Relaxed surfaces of U3As5S (Pmmn)

Miller indices refer to the conventional cell with roughly a = 4.0 Å, b = 11.8 Å, c = 8.2 Å. A slab's termination, or an adsorbate's site, needn't be the most stable one. Unless it was free, the lattice is the bulk crystal's, which may come from another functional.

A (001) slab (10 As, 2 S and 6 U atoms), relaxed in RPBE:
18
Lattice="3.9216 0 0 0 12.0197 0 0 0 21.2971" pbc="T T F"
As 2.941 7.064 7.546
S 2.941 3.092 7.593
As 2.941 11.129 7.565
U 0.98 9.079 8.327
U 0.98 1.139 8.363
U 0.98 5.057 8.357
As 0.98 7.083 10.622
As 2.941 9.105 10.609
As 0.98 11.111 10.621
As 2.941 1.079 10.677
As 0.98 3.085 10.688
As 2.941 5.106 10.675
U 2.941 7.134 12.94
U 2.941 11.053 12.934
U 2.941 3.111 12.971
As 0.98 1.061 13.733
S 0.98 9.098 13.704
As 0.98 5.126 13.751

A (001) slab with H added as an adsorbate (20 As, 1 H, 4 S and 12 U atoms, net moment 0.1 μB), relaxed in RPBE with the first 24 atoms held:
37
Lattice="7.8431 0 0 0 12.0197 0 0 0 21.2971" pbc="T T F"
S 2.941 3.092 6.343
S 6.863 3.092 6.343
As 2.941 7.064 6.296
As 6.863 7.064 6.296
As 2.941 11.129 6.315
As 6.863 11.129 6.315
U 0.98 1.139 7.113
U 4.902 1.139 7.113
U 0.98 5.057 7.107
U 4.902 5.057 7.107
U 0.98 9.079 7.077
U 4.902 9.079 7.077
As 2.941 1.079 9.427
As 6.863 1.079 9.427
As 0.98 3.085 9.438
As 4.902 3.085 9.438
As 2.941 5.106 9.425
As 6.863 5.106 9.425
As 0.98 7.083 9.372
As 4.902 7.083 9.372
As 2.941 9.105 9.359
As 6.863 9.105 9.359
As 0.98 11.111 9.371
As 4.902 11.111 9.371
U 2.973 3.153 11.711
U 6.831 3.153 11.711
U 2.937 7.133 11.691
U 6.867 7.133 11.691
U 2.975 11.014 11.673
U 6.829 11.014 11.673
As 4.902 1.059 12.481
As 0.98 5.131 12.51
As 4.902 5.156 12.531
S 0.98 9.096 12.461
S 4.902 9.086 12.466
As 0.98 1.062 12.621
H 0.98 1.018 14.162

A (001) slab with OH added as an adsorbate (20 As, 1 H, 1 O, 4 S and 12 U atoms, net moment 0.5 μB), relaxed in RPBE with the first 24 atoms held:
38
Lattice="7.8431 0 0 0 12.0197 0 0 0 21.2971" pbc="T T F"
S 2.941 3.092 6.343
S 6.863 3.092 6.343
As 2.941 7.064 6.296
As 6.863 7.064 6.296
As 2.941 11.129 6.315
As 6.863 11.129 6.315
U 0.98 1.139 7.113
U 4.902 1.139 7.113
U 0.98 5.057 7.107
U 4.902 5.057 7.107
U 0.98 9.079 7.077
U 4.902 9.079 7.077
As 2.941 1.079 9.427
As 6.863 1.079 9.427
As 0.98 3.085 9.438
As 4.902 3.085 9.438
As 2.941 5.106 9.425
As 6.863 5.106 9.425
As 0.98 7.083 9.372
As 4.902 7.083 9.372
As 2.941 9.105 9.359
As 6.863 9.105 9.359
As 0.98 11.111 9.371
As 4.902 11.111 9.371
U 2.94 3.092 11.702
U 6.862 3.086 11.698
U 6.861 7.145 11.67
U 2.943 11.058 11.676
U 6.864 11.062 11.666
U 2.94 7.134 11.937
As 0.934 5.07 12.449
As 4.946 5.068 12.443
S 0.921 9.165 12.405
S 4.972 9.169 12.401
As 0.981 1.061 12.476
As 4.901 1.062 12.476
O 2.96 7.204 13.983
H 2.999 6.912 14.904

A (001) slab (20 As, 4 S and 12 U atoms), relaxed in RPBE with the first 24 atoms held:
36
Lattice="7.8431 0 0 0 12.0197 0 0 0 21.2971" pbc="T T F"
S 2.941 3.092 6.343
S 6.863 3.092 6.343
As 2.941 7.064 6.296
As 6.863 7.064 6.296
As 2.941 11.129 6.315
As 6.863 11.129 6.315
U 0.98 1.139 7.113
U 4.902 1.139 7.113
U 0.98 5.057 7.107
U 4.902 5.057 7.107
U 0.98 9.079 7.077
U 4.902 9.079 7.077
As 2.941 1.079 9.427
As 6.863 1.079 9.427
As 0.98 3.085 9.438
As 4.902 3.085 9.438
As 2.941 5.106 9.425
As 6.863 5.106 9.425
As 0.98 7.083 9.372
As 4.902 7.083 9.372
As 2.941 9.105 9.359
As 6.863 9.105 9.359
As 0.98 11.111 9.371
As 4.902 11.111 9.371
U 2.941 3.112 11.721
U 6.863 3.111 11.721
U 2.941 7.134 11.693
U 6.863 7.134 11.691
U 2.941 11.052 11.684
U 6.863 11.052 11.684
As 0.981 1.061 12.482
As 4.902 1.061 12.482
As 0.98 5.126 12.502
As 4.902 5.126 12.502
S 0.981 9.098 12.457
S 4.902 9.099 12.457
